Relaxed surfaces of HgSn2Te9Ca6 (P-31m)

Miller indices refer to the conventional cell with roughly a = 7.8 Å, c = 11.0 Å. A slab's termination, or an adsorbate's site, needn't be the most stable one. Unless it was free, the lattice is the bulk crystal's, which may come from another functional.

A (2-1-12) slab (24 Ca, 4 Hg, 8 Sn and 36 Te atoms), relaxed in r2SCAN with the first 36 atoms held:
72
Lattice="13.4622 0 0 0 13.5673 0 0 0 24.6448" pbc="T T F"
Ca 0 0.078 10.73
Ca 4.483 0.074 10.736
Ca 8.979 0.074 10.736
Te 2.244 2.331 10.73
Te 6.731 2.331 10.73
Te 11.218 2.331 10.73
Ca 0 4.584 10.73
Ca 4.483 4.588 10.724
Ca 8.979 4.588 10.724
Te 2.215 6.874 10.724
Te 11.247 6.874 10.724
Hg 0 9.115 10.73
Sn 4.487 9.115 10.73
Sn 8.975 9.115 10.73
Te 2.215 11.356 10.736
Te 6.731 11.384 10.695
Te 11.247 11.356 10.736
Te 6.731 6.845 10.764
Te 0 0.105 13.915
Te 4.487 0.105 13.915
Te 8.975 0.105 13.915
Ca 2.248 2.362 13.909
Ca 6.731 2.358 13.915
Ca 11.214 2.362 13.909
Te 0 4.619 13.95
Te 4.516 4.647 13.909
Te 8.946 4.647 13.909
Sn 2.244 6.888 13.915
Hg 6.731 6.888 13.915
Sn 11.218 6.888 13.915
Te 4.516 9.129 13.921
Te 8.946 9.129 13.921
Te 0 9.158 13.881
Ca 2.248 11.415 13.921
Ca 6.731 11.419 13.915
Ca 11.214 11.415 13.921
Te 0 4.581 7.449
Te 4.545 0.045 7.523
Te 8.917 0.045 7.523
Te 4.488 4.578 7.469
Te 8.974 4.578 7.469
Te 4.55 9.116 7.548
Te 8.912 9.116 7.548
Te 0 0.099 7.556
Ca 2.251 2.333 7.643
Ca 11.211 2.333 7.643
Ca 6.731 2.343 7.652
Ca 2.258 6.818 7.66
Ca 6.731 6.809 7.661
Ca 11.205 6.818 7.66
Sn 2.291 11.422 7.732
Sn 11.171 11.422 7.732
Te 0 9.078 7.809
Hg 6.731 11.344 7.76
Te 6.731 6.925 16.835
Sn 4.44 4.581 16.913
Sn 9.022 4.581 16.913
Hg 0 4.659 16.885
Ca 0 0.092 16.993
Ca 4.48 0.102 17.002
Ca 8.983 0.102 17.002
Ca 0 9.194 16.984
Ca 4.473 9.185 16.985
Ca 8.989 9.185 16.985
Te 6.731 2.337 17.089
Te 2.186 2.39 17.122
Te 11.276 2.39 17.122
Te 2.181 6.887 17.097
Te 11.281 6.887 17.097
Te 2.243 11.425 17.176
Te 6.731 11.422 17.195
Te 11.219 11.425 17.176
